Relaxed structures from a DFT study of Ta at the coincidence interface of Ru(0001) with Ta-terminated WC-type TaN(0001)

They can include metastable forms and reference structures, such as a clean host or a free molecule. Learned potentials proposed many of the starting structures, and made any amorphous part.

A periodic cell (N39Ru95Ta53), relaxed in r2SCAN with the first 42 atoms held:
187
Lattice="10.8172 0 0 -5.4086 9.368 0 -5.4086 3.1227 23.8692" pbc="T T T"
Ru -0.046 1.542 0.071
Ru 8.016 1.461 0.108
Ru 2.66 1.69 0.108
Ru -1.348 3.868 0.1
Ru 1.404 4 0.096
Ru -2.651 6.147 0.096
Ru -0.004 6.244 0.089
Ru 5.537 6.213 0.108
Ru 2.725 6.268 0.1
Ru -4.056 8.632 0.071
Ru -1.39 8.596 0.1
Ru 1.235 8.585 0.096
Ru 4.089 8.559 0.071
Ru 5.303 1.584 0.248
Ru 6.787 3.802 0.248
Ru 4.124 3.978 0.248
N 0.848 2.87 20.222
N -6.237 6.509 20.219
N -3.352 7.193 20.222
N 2.492 8.669 20.222
N -5.413 9.367 20.196
N -2.526 10.082 20.219
N -7.475 11.509 20.219
N 3.747 3.616 20.254
N -4.156 4.309 20.254
N -1.231 5.017 20.259
N 1.672 5.795 20.259
N -0.453 7.92 20.259
N 0.396 10.807 20.254
Ta 5.404 3.121 21.706
Ta -2.441 3.787 21.707
Ta 0.52 4.522 21.709
Ta 3.342 5.363 21.707
Ta -4.619 5.99 21.709
Ta -1.757 6.651 21.709
Ta 1.225 7.559 21.709
Ta -6.657 8.221 21.673
Ta -3.798 8.862 21.673
Ta -0.914 9.583 21.707
Ta -8.734 10.367 21.709
Ta -5.783 11.017 21.673
Ta -2.886 11.743 21.709
Ru -1.388 2.309 2.25
Ru -0.012 4.679 2.223
Ru -1.366 7.031 2.223
Ru 1.35 7.029 2.217
Ru 4.092 7.023 2.249
Ru -5.417 9.367 2.234
Ru 6.744 2.3 2.32
Ru 1.311 2.351 2.263
Ru 4.012 2.37 2.321
Ru -2.7 4.664 2.273
Ru 2.707 4.706 2.266
Ru 5.44 4.704 2.319
Ru -4.045 7.051 2.257
Ru 2.702 9.336 2.257
Ru -2.733 9.411 2.251
Ru -0.033 9.367 2.27
Ru 1.334 3.906 4.347
Ru -0.018 6.253 4.333
Ru 8.093 1.541 4.37
Ru -0.016 1.56 4.361
Ru 2.671 1.574 4.384
Ru 5.385 1.561 4.409
Ru -1.365 3.894 4.382
Ru 4.046 3.917 4.407
Ru 6.752 3.889 4.398
Ru -2.706 6.257 4.354
Ru 2.701 6.253 4.364
Ru 5.409 6.262 4.381
Ru -4.066 8.6 4.37
Ru -1.374 8.594 4.363
Ru 1.338 8.58 4.36
Ru 4.049 8.58 4.368
Ru -1.383 2.32 6.514
Ru 4.032 2.344 6.546
Ru 6.753 2.347 6.548
Ru 1.31 2.353 6.546
Ru -2.739 4.71 6.504
Ru -0.019 4.692 6.488
Ru 2.676 4.676 6.523
Ru 5.39 4.694 6.543
Ru -4.066 7.045 6.534
Ru -1.372 7.046 6.504
Ru 1.345 7.018 6.498
Ru 4.051 7.024 6.535
Ru -5.425 9.372 6.531
Ru -2.726 9.389 6.534
Ru -0.005 9.372 6.524
Ru 2.696 9.357 6.536
Ru 1.298 3.896 8.631
Ru 2.707 6.216 8.618
Ru -2.714 6.319 8.638
Ru -0.024 6.272 8.584
Ru -1.361 8.637 8.617
Ru 1.363 8.557 8.619
Ru -0.029 1.538 8.667
Ru 8.059 1.499 8.671
Ru 2.649 1.593 8.671
Ru 5.399 1.572 8.665
Ta -1.417 3.875 8.675
Ru 4.02 3.904 8.664
Ru 6.703 3.908 8.671
Ru 5.422 6.259 8.666
Ru -4.075 8.621 8.657
Ru 4.057 8.574 8.656
Ru 1.353 6.903 10.669
Ru -1.283 7.137 10.691
Ru 1.206 2.403 10.835
Ru 4.069 2.364 10.817
Ru 6.705 2.394 10.835
Ru 2.628 4.61 10.781
Ru 5.338 4.645 10.815
Ru -0.201 4.749 10.761
Ru -2.869 4.816 10.833
Ru 4.067 6.958 10.812
Ru -3.986 7.119 10.823
Ru 2.688 9.228 10.823
Ru -5.438 9.37 10.847
Ru 0.072 9.379 10.758
Ru -2.689 9.452 10.814
Ru -1.464 2.295 10.867
Ta 2.54 2.357 13.071
Ta 5.427 3.119 13.095
Ta -2.386 3.779 13.07
Ta 0.553 4.517 13.095
Ta 3.352 5.36 13.075
Ta -4.606 5.992 13.074
Ta -1.73 6.635 13.09
Ta 1.229 7.557 13.079
Ta -6.651 8.22 13.093
Ta -3.787 8.856 13.095
Ta -0.902 9.571 13.072
Ta 2.104 10.361 13.076
Ta -5.758 11.012 13.107
N 3.759 3.609 14.532
N -4.141 4.306 14.531
N -1.205 5.015 14.541
N 1.682 5.795 14.536
N -0.44 7.912 14.532
N 0.409 10.804 14.533
N -2.051 2.14 14.568
N 0.863 2.868 14.569
N 4.586 6.508 14.563
N -3.343 7.186 14.56
N 2.504 8.671 14.561
N -5.402 9.362 14.583
N -2.514 10.071 14.562
Ta 2.507 2.402 15.958
Ta 5.415 3.119 15.954
Ta -2.483 3.83 15.955
Ta 0.432 4.564 15.96
Ta 3.339 5.291 15.955
Ta -4.568 5.994 15.956
Ta -1.659 6.711 15.955
Ta 1.246 7.449 15.954
Ta -6.654 8.167 15.964
Ta -3.742 8.877 15.964
Ta -0.838 9.602 15.954
Ta 2.079 10.325 15.957
Ta -5.813 11.045 15.967
N 0.844 2.887 17.395
N 3.75 3.607 17.393
N -4.154 4.314 17.393
N -1.239 5.037 17.396
N 1.669 5.771 17.396
N -6.236 6.481 17.392
N -3.323 7.191 17.393
N -0.42 7.92 17.394
N 2.488 8.647 17.393
N -5.406 9.364 17.391
N -2.493 10.087 17.392
N 0.411 10.805 17.394
N -7.489 11.526 17.393
Ta 5.408 3.12 18.833
Ta -2.49 3.834 18.83
Ta 0.424 4.566 18.835
Ta 3.331 5.292 18.829
Ta -4.573 5.996 18.827
Ta -1.665 6.713 18.834
Ta 1.239 7.449 18.834
Ta -6.661 8.168 18.816
Ta -3.746 8.88 18.816
Ta -0.842 9.603 18.829
Ta -8.745 10.326 18.827
Ta -5.821 11.048 18.817
Ta -2.909 11.774 18.827

A periodic cell (N39Ru95Ta53), relaxed in r2SCAN with the first 42 atoms held:
187
Lattice="10.8172 0 0 -5.4086 9.368 0 -5.4086 3.1227 23.8692" pbc="T T T"
Ru -0.046 1.542 0.071
Ru 8.016 1.461 0.108
Ru 2.66 1.69 0.108
Ru -1.348 3.868 0.1
Ru 1.404 4 0.096
Ru -2.651 6.147 0.096
Ru -0.004 6.244 0.089
Ru 5.537 6.213 0.108
Ru 2.725 6.268 0.1
Ru -4.056 8.632 0.071
Ru -1.39 8.596 0.1
Ru 1.235 8.585 0.096
Ru 4.089 8.559 0.071
Ru 5.303 1.584 0.248
Ru 6.787 3.802 0.248
Ru 4.124 3.978 0.248
N 0.848 2.87 20.222
N -6.237 6.509 20.219
N -3.352 7.193 20.222
N 2.492 8.669 20.222
N -5.413 9.367 20.196
N -2.526 10.082 20.219
N -7.475 11.509 20.219
N 3.747 3.616 20.254
N -4.156 4.309 20.254
N -1.231 5.017 20.259
N 1.672 5.795 20.259
N -0.453 7.92 20.259
N 0.396 10.807 20.254
Ta 5.404 3.121 21.706
Ta -2.441 3.787 21.707
Ta 0.52 4.522 21.709
Ta 3.342 5.363 21.707
Ta -4.619 5.99 21.709
Ta -1.757 6.651 21.709
Ta 1.225 7.559 21.709
Ta -6.657 8.221 21.673
Ta -3.798 8.862 21.673
Ta -0.914 9.583 21.707
Ta -8.734 10.367 21.709
Ta -5.783 11.017 21.673
Ta -2.886 11.743 21.709
Ru -1.383 2.299 2.249
Ru -0.005 4.672 2.216
Ru -1.361 7.022 2.218
Ru 1.353 7.021 2.219
Ru 4.095 7.015 2.248
Ru -5.414 9.36 2.234
Ru -2.729 9.402 2.244
Ru 1.317 2.344 2.258
Ru 6.75 2.291 2.322
Ru 4.014 2.362 2.317
Ru -2.696 4.658 2.268
Ru 2.71 4.697 2.268
Ru 5.445 4.694 2.32
Ru -4.04 7.041 2.256
Ru 2.708 9.329 2.257
Ru -0.027 9.358 2.267
Ru -0.004 6.23 4.34
Ru -0.013 1.547 4.362
Ru 5.391 1.544 4.399
Ru 8.11 1.526 4.381
Ru 2.677 1.558 4.375
Ru -1.358 3.882 4.354
Ru 1.341 3.897 4.358
Ru 4.051 3.903 4.404
Ru 6.764 3.881 4.405
Ru -2.702 6.238 4.353
Ru 2.706 6.236 4.362
Ru 5.418 6.247 4.377
Ru -4.06 8.586 4.362
Ru -1.367 8.576 4.354
Ru 1.346 8.564 4.357
Ru 4.06 8.565 4.363
Ru -1.367 2.322 6.517
Ru 1.329 2.324 6.535
Ru 4.034 2.33 6.524
Ru 6.758 2.319 6.545
Ru -2.704 4.677 6.504
Ru -0.024 4.652 6.501
Ru 2.692 4.656 6.532
Ru 5.391 4.672 6.525
Ru -4.059 7.027 6.526
Ru -1.356 7.022 6.492
Ru 1.361 6.999 6.509
Ru 4.064 7.004 6.531
Ru 0.012 9.337 6.508
Ru 2.703 9.32 6.52
Ru -5.415 9.351 6.523
Ru -2.716 9.363 6.52
Ru -0.035 1.533 8.644
Ru 5.384 1.516 8.623
Ru 8.117 1.486 8.647
Ru -1.413 3.866 8.615
Ru 1.309 3.865 8.625
Ru 6.743 3.909 8.64
Ru -0.007 6.211 8.564
Ru 2.729 6.192 8.628
Ru -2.71 6.261 8.595
Ru 1.376 8.538 8.632
Ru -1.344 8.598 8.601
Ru 2.673 1.552 8.657
Ru 4.051 3.87 8.675
Ru 5.434 6.235 8.655
Ru 4.071 8.548 8.652
Ru -4.06 8.597 8.653
Ru -1.282 7.048 10.632
Ta 6.758 2.338 10.725
Ru -0.126 4.686 10.665
Ru 1.355 6.873 10.682
Ru -1.421 2.328 10.833
Ru 4.037 2.337 10.809
Ru 1.265 2.356 10.82
Ru 2.668 4.572 10.776
Ru -2.739 4.774 10.782
Ru 4.1 6.933 10.815
Ru -3.977 7.059 10.797
Ru 2.715 9.183 10.836
Ru 0.071 9.276 10.788
Ru -5.421 9.355 10.84
Ru -2.64 9.397 10.808
Ru 5.359 4.653 10.85
Ta 2.517 2.389 13.091
Ta 5.371 3.142 13.129
Ta -2.418 3.809 13.078
Ta 0.536 4.554 13.077
Ta 3.326 5.394 13.076
Ta -4.609 6.014 13.081
Ta -1.741 6.682 13.071
Ta 1.229 7.576 13.088
Ta -6.643 8.226 13.096
Ta -3.785 8.878 13.087
Ta -0.876 9.639 13.091
Ta 2.11 10.342 13.114
Ta -5.767 11.026 13.1
N 3.752 3.632 14.544
N -4.148 4.322 14.536
N -1.223 5.038 14.524
N 1.669 5.816 14.54
N -0.445 7.938 14.529
N -2.055 2.157 14.568
N 0.854 2.886 14.563
N 4.582 6.522 14.566
N -3.348 7.207 14.557
N 2.502 8.683 14.572
N -5.406 9.375 14.581
N -2.522 10.089 14.565
N 0.401 10.822 14.555
Ta -1.665 6.727 15.95
Ta 2.498 2.418 15.964
Ta 5.411 3.133 15.969
Ta -2.489 3.845 15.957
Ta 0.424 4.58 15.953
Ta 3.331 5.306 15.959
Ta -4.572 6.008 15.959
Ta 1.239 7.463 15.959
Ta -6.658 8.179 15.967
Ta -3.747 8.892 15.963
Ta -0.845 9.616 15.962
Ta 2.075 10.34 15.971
Ta -5.818 11.059 15.966
N 0.838 2.898 17.394
N 3.745 3.617 17.398
N -4.155 4.325 17.397
N -1.243 5.048 17.393
N 1.662 5.779 17.396
N -6.24 6.49 17.393
N -3.325 7.202 17.392
N -0.426 7.929 17.395
N 2.485 8.656 17.397
N -5.409 9.374 17.391
N -2.498 10.096 17.394
N 0.408 10.815 17.402
N -7.491 11.537 17.396
Ta 5.406 3.126 18.838
Ta -2.491 3.839 18.831
Ta 0.422 4.571 18.834
Ta 3.328 5.297 18.831
Ta -4.575 6.001 18.828
Ta -1.667 6.718 18.833
Ta 1.237 7.454 18.836
Ta -6.662 8.172 18.817
Ta -3.748 8.885 18.816
Ta -0.845 9.608 18.833
Ta -8.746 10.331 18.831
Ta -5.822 11.053 18.817
Ta -2.912 11.779 18.829

A periodic cell (N39Ru95Ta53), relaxed in r2SCAN with the first 42 atoms held:
187
Lattice="10.8172 0 0 -5.4086 9.368 0 -5.4086 3.1227 23.8692" pbc="T T T"
Ru -0.046 1.542 0.071
Ru 8.016 1.461 0.108
Ru 2.66 1.69 0.108
Ru -1.348 3.868 0.1
Ru 1.404 4 0.096
Ru -2.651 6.147 0.096
Ru -0.004 6.244 0.089
Ru 5.537 6.213 0.108
Ru 2.725 6.268 0.1
Ru -4.056 8.632 0.071
Ru -1.39 8.596 0.1
Ru 1.235 8.585 0.096
Ru 4.089 8.559 0.071
Ru 5.303 1.584 0.248
Ru 6.787 3.802 0.248
Ru 4.124 3.978 0.248
N 0.848 2.87 20.222
N -6.237 6.509 20.219
N -3.352 7.193 20.222
N 2.492 8.669 20.222
N -5.413 9.367 20.196
N -2.526 10.082 20.219
N -7.475 11.509 20.219
N 3.747 3.616 20.254
N -4.156 4.309 20.254
N -1.231 5.017 20.259
N 1.672 5.795 20.259
N -0.453 7.92 20.259
N 0.396 10.807 20.254
Ta 5.404 3.121 21.706
Ta -2.441 3.787 21.707
Ta 0.52 4.522 21.709
Ta 3.342 5.363 21.707
Ta -4.619 5.99 21.709
Ta -1.757 6.651 21.709
Ta 1.225 7.559 21.709
Ta -6.657 8.221 21.673
Ta -3.798 8.862 21.673
Ta -0.914 9.583 21.707
Ta -8.734 10.367 21.709
Ta -5.783 11.017 21.673
Ta -2.886 11.743 21.709
Ru -1.391 2.306 2.246
Ru -0.013 4.678 2.217
Ru -1.369 7.03 2.217
Ru 1.346 7.028 2.219
Ru -5.421 9.369 2.234
Ru -2.735 9.41 2.247
Ru 6.741 2.298 2.319
Ru 1.31 2.35 2.258
Ru 4.008 2.369 2.317
Ru -2.703 4.664 2.265
Ru 2.703 4.703 2.268
Ru 5.437 4.702 2.319
Ru -4.048 7.05 2.259
Ru 4.087 7.022 2.253
Ru 2.699 9.338 2.26
Ru -0.036 9.367 2.267
Ru -0.022 6.244 4.337
Ru 8.096 1.544 4.375
Ru -0.027 1.564 4.362
Ru 2.668 1.571 4.379
Ru 5.378 1.558 4.404
Ru -1.371 3.894 4.357
Ru 1.326 3.908 4.356
Ru 4.04 3.915 4.404
Ru 6.751 3.893 4.402
Ru -2.714 6.248 4.354
Ru 2.693 6.25 4.363
Ru 5.405 6.258 4.378
Ru -4.071 8.599 4.365
Ru -1.38 8.594 4.361
Ru 1.332 8.579 4.353
Ru 4.045 8.581 4.368
Ru -1.389 2.336 6.523
Ru 1.311 2.345 6.534
Ru 4.027 2.344 6.55
Ru 6.739 2.339 6.54
Ru -2.733 4.695 6.515
Ru -0.044 4.673 6.498
Ru 2.676 4.667 6.51
Ru 5.376 4.681 6.528
Ru -1.382 7.048 6.492
Ru 1.332 7.027 6.486
Ru 4.04 7.024 6.532
Ru -4.071 7.054 6.516
Ru -5.419 9.376 6.511
Ru -2.733 9.387 6.536
Ru -0.012 9.37 6.525
Ru 2.678 9.358 6.521
Ru -0.043 6.242 8.548
Ru -0.054 1.555 8.649
Ru -1.427 3.891 8.622
Ru 1.281 3.896 8.618
Ru 2.672 6.203 8.604
Ru 5.428 6.25 8.624
Ru -2.734 6.287 8.608
Ru -1.367 8.633 8.615
Ru 1.356 8.558 8.621
Ru 4.058 8.602 8.625
Ru 8.078 1.528 8.652
Ru 2.65 1.59 8.665
Ru 5.39 1.562 8.666
Ru 4.019 3.911 8.678
Ru 6.724 3.91 8.653
Ru -4.087 8.62 8.662
Ru -1.319 7.105 10.649
Ru -0.153 4.732 10.681
Ru 1.282 6.899 10.668
Ta 4.04 6.948 10.711
Ru -1.466 2.327 10.811
Ru 1.207 2.394 10.823
Ru 4.07 2.364 10.813
Ru 6.704 2.362 10.826
Ru 2.608 4.574 10.814
Ru 5.393 4.625 10.835
Ru -2.801 4.766 10.759
Ru -3.973 7.11 10.843
Ru 2.678 9.27 10.809
Ru -2.696 9.45 10.808
Ru 0.067 9.351 10.765
Ru -5.409 9.398 10.851
Ta 2.526 2.354 13.074
Ta 5.412 3.114 13.105
Ta -2.42 3.793 13.066
Ta 0.531 4.528 13.083
Ta 3.369 5.343 13.11
Ta -4.62 5.983 13.082
Ta -1.727 6.639 13.075
Ta 1.265 7.567 13.07
Ta -3.783 8.857 13.103
Ta -0.901 9.573 13.075
Ta 2.105 10.37 13.081
Ta -5.767 11.027 13.095
Ta -6.629 8.225 13.152
N 3.756 3.606 14.545
N -4.146 4.303 14.537
N -1.209 5.017 14.53
N 1.683 5.796 14.534
N -0.43 7.911 14.521
N 0.409 10.802 14.539
N -2.051 2.147 14.565
N 0.862 2.868 14.563
N 4.593 6.506 14.589
N -3.337 7.184 14.559
N 2.511 8.675 14.571
N -5.393 9.372 14.591
N -2.514 10.071 14.566
Ta 2.506 2.402 15.959
Ta 5.414 3.117 15.962
Ta -2.483 3.832 15.954
Ta 0.432 4.566 15.954
Ta 3.338 5.291 15.968
Ta -4.564 5.994 15.964
Ta -1.657 6.713 15.95
Ta 1.248 7.449 15.954
Ta -6.651 8.168 15.979
Ta -3.737 8.878 15.968
Ta -0.835 9.601 15.954
Ta 2.081 10.328 15.96
Ta -5.812 11.05 15.966
N 0.843 2.889 17.394
N 3.75 3.606 17.398
N -4.152 4.314 17.396
N -1.238 5.038 17.393
N 1.667 5.771 17.397
N -6.235 6.482 17.401
N -3.319 7.192 17.394
N -0.419 7.92 17.393
N 2.488 8.648 17.396
N -5.404 9.367 17.395
N -2.492 10.087 17.394
N 0.412 10.804 17.396
N -7.487 11.528 17.393
Ta 5.409 3.12 18.836
Ta -2.489 3.834 18.83
Ta 0.424 4.567 18.835
Ta 3.33 5.292 18.834
Ta -4.572 5.996 18.83
Ta -1.664 6.713 18.833
Ta 1.239 7.45 18.835
Ta -6.66 8.169 18.821
Ta -3.745 8.881 18.818
Ta -0.842 9.603 18.83
Ta -8.745 10.327 18.828
Ta -5.82 11.049 18.817
Ta -2.909 11.774 18.828

A periodic cell (N39Ru95Ta53), relaxed in r2SCAN with the first 42 atoms held:
187
Lattice="10.8172 0 0 -5.4086 9.368 0 -5.4086 3.1227 23.8692" pbc="T T T"
Ru -0.046 1.542 0.071
Ru 8.016 1.461 0.108
Ru 2.66 1.69 0.108
Ru -1.348 3.868 0.1
Ru 1.404 4 0.096
Ru -2.651 6.147 0.096
Ru -0.004 6.244 0.089
Ru 5.537 6.213 0.108
Ru 2.725 6.268 0.1
Ru -4.056 8.632 0.071
Ru -1.39 8.596 0.1
Ru 1.235 8.585 0.096
Ru 4.089 8.559 0.071
Ru 5.303 1.584 0.248
Ru 6.787 3.802 0.248
Ru 4.124 3.978 0.248
N 0.848 2.87 20.222
N -6.237 6.509 20.219
N -3.352 7.193 20.222
N 2.492 8.669 20.222
N -5.413 9.367 20.196
N -2.526 10.082 20.219
N -7.475 11.509 20.219
N 3.747 3.616 20.254
N -4.156 4.309 20.254
N -1.231 5.017 20.259
N 1.672 5.795 20.259
N -0.453 7.92 20.259
N 0.396 10.807 20.254
Ta 5.404 3.121 21.706
Ta -2.441 3.787 21.707
Ta 0.52 4.522 21.709
Ta 3.342 5.363 21.707
Ta -4.619 5.99 21.709
Ta -1.757 6.651 21.709
Ta 1.225 7.559 21.709
Ta -6.657 8.221 21.673
Ta -3.798 8.862 21.673
Ta -0.914 9.583 21.707
Ta -8.734 10.367 21.709
Ta -5.783 11.017 21.673
Ta -2.886 11.743 21.709
Ru -1.382 2.303 2.246
Ru -0.005 4.679 2.223
Ru -1.358 7.028 2.223
Ru 1.353 7.024 2.222
Ru 4.099 7.022 2.246
Ru -5.412 9.366 2.237
Ru -2.728 9.408 2.246
Ru 1.318 2.348 2.259
Ru 6.75 2.297 2.321
Ru 4.019 2.368 2.321
Ru -2.696 4.663 2.27
Ru 2.713 4.702 2.269
Ru 5.447 4.699 2.322
Ru -4.039 7.047 2.259
Ru 2.71 9.337 2.259
Ru -0.027 9.367 2.269
Ru -1.361 8.598 4.35
Ru 8.111 1.539 4.381
Ru -0.014 1.555 4.37
Ru 2.683 1.569 4.38
Ru 5.395 1.555 4.41
Ru -1.364 3.89 4.35
Ru 1.353 3.908 4.352
Ru 4.056 3.913 4.41
Ru 6.767 3.893 4.411
Ru -2.703 6.238 4.351
Ru -0.003 6.243 4.358
Ru 2.716 6.242 4.35
Ru 5.423 6.256 4.381
Ru -4.058 8.598 4.37
Ru 1.342 8.584 4.351
Ru 4.063 8.578 4.37
Ru -1.369 2.33 6.529
Ru 1.336 2.339 6.537
Ru 4.046 2.338 6.547
Ru 6.765 2.334 6.547
Ru -2.704 4.696 6.53
Ru -0.016 4.652 6.475
Ru 2.691 4.679 6.53
Ru 5.409 4.691 6.547
Ru -4.052 7.038 6.536
Ru 1.383 7.028 6.476
Ru 4.071 7.016 6.53
Ru -1.372 7.051 6.476
Ru -5.411 9.367 6.537
Ru -2.708 9.384 6.53
Ru 0.007 9.36 6.53
Ru 2.71 9.354 6.536
Ru -1.409 3.864 8.638
Ru 1.328 3.874 8.628
Ta 0 6.243 8.586
Ru 2.764 6.214 8.639
Ru -2.718 6.277 8.628
Ru 1.386 8.58 8.628
Ru -1.358 8.652 8.64
Ru 8.109 1.522 8.665
Ru -0.032 1.554 8.662
Ru 2.672 1.579 8.665
Ru 5.418 1.557 8.666
Ru 4.047 3.892 8.665
Ru 6.756 3.913 8.665
Ru 5.442 6.26 8.665
Ru -4.047 8.614 8.661
Ru 4.075 8.562 8.661
Ru -0.145 4.728 10.717
Ru 1.386 6.877 10.718
Ru -1.242 7.123 10.717
Ru -1.443 2.321 10.822
Ru 4.099 2.347 10.817
Ru 1.244 2.385 10.826
Ru 6.731 2.375 10.817
Ru 2.663 4.596 10.778
Ru 5.39 4.641 10.816
Ru -2.759 4.76 10.779
Ru 4.12 6.957 10.823
Ru -3.965 7.094 10.825
Ru 2.718 9.251 10.827
Ru -5.41 9.366 10.839
Ru 0.094 9.372 10.781
Ru -2.679 9.453 10.825
Ta 2.524 2.365 13.076
Ta 5.405 3.122 13.095
Ta -2.434 3.789 13.08
Ta 0.539 4.527 13.086
Ta 3.336 5.367 13.079
Ta -4.628 5.995 13.076
Ta -1.763 6.633 13.086
Ta 1.21 7.572 13.087
Ta -6.663 8.224 13.094
Ta -3.8 8.855 13.094
Ta -0.914 9.577 13.081
Ta 2.091 10.372 13.076
Ta -5.776 11.019 13.094
N 3.747 3.615 14.533
N -4.157 4.309 14.533
N -1.226 5.022 14.536
N 1.665 5.797 14.536
N -0.452 7.914 14.536
N 0.396 10.807 14.534
N -2.061 2.144 14.565
N 0.852 2.867 14.563
N 4.574 6.513 14.565
N -3.357 7.19 14.564
N 2.491 8.674 14.564
N -5.413 9.367 14.582
N -2.527 10.074 14.565
Ta 2.496 2.405 15.958
Ta 5.404 3.121 15.956
Ta -2.493 3.833 15.956
Ta 0.421 4.566 15.956
Ta 3.328 5.294 15.956
Ta -4.579 5.998 15.958
Ta -1.67 6.714 15.956
Ta 1.235 7.451 15.957
Ta -6.665 8.171 15.964
Ta -3.752 8.88 15.964
Ta -0.849 9.605 15.956
Ta 2.07 10.329 15.958
Ta -5.823 11.048 15.964
N 0.836 2.889 17.393
N 3.743 3.609 17.394
N -4.16 4.316 17.394
N -1.246 5.038 17.395
N 1.66 5.772 17.395
N -6.244 6.483 17.393
N -3.33 7.194 17.393
N -0.428 7.922 17.396
N 2.481 8.649 17.393
N -5.413 9.367 17.391
N -2.5 10.089 17.393
N 0.404 10.807 17.394
N -7.495 11.528 17.392
Ta 5.404 3.121 18.834
Ta -2.493 3.835 18.83
Ta 0.421 4.567 18.835
Ta 3.327 5.293 18.83
Ta -4.577 5.997 18.827
Ta -1.669 6.714 18.835
Ta 1.235 7.45 18.835
Ta -6.664 8.169 18.816
Ta -3.75 8.882 18.816
Ta -0.846 9.604 18.83
Ta -8.748 10.327 18.827
Ta -5.824 11.049 18.816
Ta -2.913 11.775 18.827
